Relaxed structures: Fm-3m SrF2(110) on R-3m SrCN2(01-12)

1 cell of SrF2(110) on 1 of SrCN2(01-12), with [1-10] along [2-1-10]; the film is strained by −3.2% and −4.2% in the plane and +3.3% along its normal. The learned potential PET-MAD placed the film on the substrate, for up to three pairs of terminations. DFT then relaxed up to 6 Å on each side of the interface, with the rest of the substrate held and the rest of the film rigid, and the same atoms of each slab alone.

The interface (6 C, 18 F, 12 N and 15 Sr atoms), relaxed in r2SCAN+rVV10:
51
Lattice="3.9522 0 0 0 5.533 0 0 0 50.4" pbc="T T F"
N 0.002 2.302 7.603
C 0.003 1.136 7.956
Sr 1.979 3.843 8
N 0.003 5.491 8.339
N 1.975 3.756 10.563
C 1.975 2.625 11.039
Sr 0.001 5.396 11
N 1.976 1.496 11.519
N 0 5.188 13.632
Sr 1.976 1.298 14.141
C 0 4.065 14.141
N 0 2.942 14.649
N 1.976 1.066 16.75
Sr 0 2.71 17.259
C 1.976 5.476 17.259
N 1.976 4.354 17.767
N 3.95 2.494 19.893
C 3.949 1.371 20.401
Sr 1.974 4.176 20.354
N 3.949 0.247 20.9
N 1.971 3.932 22.969
C 1.971 2.727 23.206
N 1.971 1.555 23.558
Sr 3.947 5.499 23.555
F 3.946 4.043 25.762
F 3.946 1.188 25.922
Sr 1.97 2.596 25.954
F 1.969 1.251 28.015
F 1.969 3.953 28
Sr 3.945 5.363 27.964
F 3.945 1.17 30.093
Sr 1.968 2.593 30.108
F 3.945 4.013 30.091
F 1.968 1.244 32.2
F 1.968 3.941 32.201
Sr 3.944 5.359 32.201
F 3.944 1.175 34.309
Sr 1.968 2.593 34.309
F 3.944 4.01 34.309
F 1.968 1.244 36.417
F 1.968 3.941 36.418
Sr 3.944 5.359 36.417
F 3.944 1.169 38.535
Sr 1.968 2.592 38.507
F 3.944 4.014 38.534
F 1.968 1.246 40.614
F 1.969 3.938 40.614
Sr 3.943 5.359 40.687
Sr 1.969 2.591 42.61
F 3.946 1.228 42.743
F 3.946 3.951 42.736

The strained slab of Fm-3m SrF2(110) alone (18 F and 9 Sr atoms), relaxed in r2SCAN+rVV10:
27
Lattice="3.9522 0 0 0 5.533 0 0 0 30.24" pbc="T T F"
F 3.942 1.223 6.685
F 3.942 3.947 6.692
Sr 1.965 2.587 6.817
Sr 3.939 5.354 8.74
F 1.963 1.244 8.813
F 1.964 3.935 8.813
F 3.941 1.163 10.894
Sr 1.964 2.588 10.921
F 3.941 4.01 10.896
F 1.964 1.24 13.012
F 1.964 3.937 13.013
Sr 3.94 5.355 13.012
F 3.94 1.171 15.121
Sr 1.964 2.589 15.121
F 3.94 4.006 15.121
F 1.964 1.24 17.229
F 1.964 3.937 17.23
Sr 3.94 5.355 17.229
F 3.94 1.165 19.347
Sr 1.964 2.588 19.319
F 3.94 4.01 19.346
F 1.964 1.242 21.426
F 1.965 3.934 21.426
Sr 3.939 5.355 21.499
Sr 1.965 2.587 23.422
F 3.942 3.947 23.548
F 3.942 1.224 23.555
